Relaxed crystal structures

Fe12O13 (P-1), relaxed in r2SCAN+U:
{"group": "P-1", "cell": {"a": 6.746, "b": 6.818, "c": 6.823, "alpha": 108.2, "beta": 107.62, "gamma": 106.1}, "sites": [["Fe", "2i", 0.0322, 0.1225, 0.3474], ["Fe", "2i", 0.1169, 0.3477, 0.0507], ["Fe", "2i", 0.207, 0.5715, 0.721], ["Fe", "2i", 0.272, 0.7949, 0.4168], ["Fe", "2i", 0.3477, 0.0512, 0.1244], ["Fe", "2i", 0.4257, 0.2776, 0.7944], ["O", "1a", 0, 0, 0], ["O", "2i", 0.0932, 0.2345, 0.7089], ["O", "2i", 0.138, 0.4714, 0.3772], ["O", "2i", 0.2467, 0.6948, 0.0741], ["O", "2i", 0.3162, 0.9337, 0.773], ["O", "2i", 0.359, 0.1278, 0.4651], ["O", "2i", 0.4594, 0.3863, 0.1263]]}

CaFe2O4 (Fd-3m), relaxed in r2SCAN+U:
{"group": "Fd-3m", "origin": 2, "cell": {"a": 8.807}, "sites": [["Ca", "8a", 0.125, 0.125, 0.125], ["Fe", "16d", 0.5, 0.5, 0.5], ["O", "32e", 0.268, 0.268, 0.268]]}
